Computed properties of SrCu3S2O2 (Amm2)

SrCu3S2O2 was derived from SrCu3O4 (Cmmm; itself a constructed crystal) by replacing 50% of the O by S in an ordered pattern.

How was it computed?
The geometry is from r2SCAN (our DFT code, 500 eV cutoff) under symmetry constraints. Values from the hybrid HSE06 (our DFT code) and PBEsol (our DFT code) follow a separate relaxation.

Computing times, on virtual CPUs of a shared AMD EPYC server
Method | k-points | One run
r2SCAN (our DFT code) | 7×7×10 | 2.3 min on 1 CPU
r2SCAN (GPAW) | 7×7×10 | not given
PBEsol (our DFT code) | 7×7×10 | 85 s on 1 CPU
TM (VASP) | 7×7×10 | not given
r2SCAN+D3(BJ)-ATM (our DFT code) | 7×7×10 | 84 s on 1 CPU
HSE06 (our DFT code) | 6×6×8 | 81 s on 6 CPUs
PBEsol+DMFT (w2dynamics) | 8×6×6 | not given
One run is the wall time to compute the 8-atom cell from scratch, at fixed geometry with those k-points, plus any analysis of its bands, orbitals and charges, which differs between methods. DMFT's k-points and times are for primitive cells, which can have fewer atoms, and one run covers its bands and all the iterations of its loop.

A machine-learned potential finds that this structure, once disturbed, distorts and gains at least 168 meV per atom. The formation energy's elemental references include the S8 molecule. HSE06 tends to make a metal's bands too wide and its moments too large, so a GGA is often nearer to measurement. The density of states is a broadened average over interpolated bands, and can be 20% or more from the value at the Fermi level itself.

Where are the atoms?
The crystal is orthorhombic (Amm2). Its primitive cell in POSCAR format:
SrCu3S2O2
1.0
-5.8483 3.0343 0
5.8483 3.0343 0
0 0 -3.9207
O S Cu Sr
2 2 3 1
Direct
0.1165 0.382 0.5
0.382 0.1165 0.5
0.8588 0.6258 0.5
0.6258 0.8588 0.5
0.4542 0.4542 0.5
0.7514 0.2448 0.5
0.2448 0.7514 0.5
0.0665 0.0665 0

What does the calculation predict?
Method | Formation energy (eV/atom) | Volume per atom (Å³) | Density of states within 0.4 eV of E_F (states/eV per atom)
r2SCAN | −0.846 | 17.39 | 0.32
HSE06 | −0.710 | 17.30 | 0.12
PBEsol | −0.741 | 16.98 | 0.32

It has no band gap in r2SCAN, and the states at the Fermi level are mainly Cu d and S p. It has none in HSE06 either. The hybrid HSE06 in the program VASP has no result, as it failed a test of convergence. Dynamical mean-field theory (PBEsol+DMFT in w2dynamics; U = 9.4 eV and J = 0.98 eV on Cu d; a static U of 8 eV on O p and 3 eV on S p) describes the paramagnet at 600 K. Such results depend on U and J, and some true Mott insulators stay metals. The paramagnet is a Fermi liquid. It has a mass enhancement of 1.0 and no large unscreened d moment.

What is known of its stability?
At 0 K, r2SCAN finds it unstable, with imaginary vibration at the zone centre (down to 45i cm⁻¹).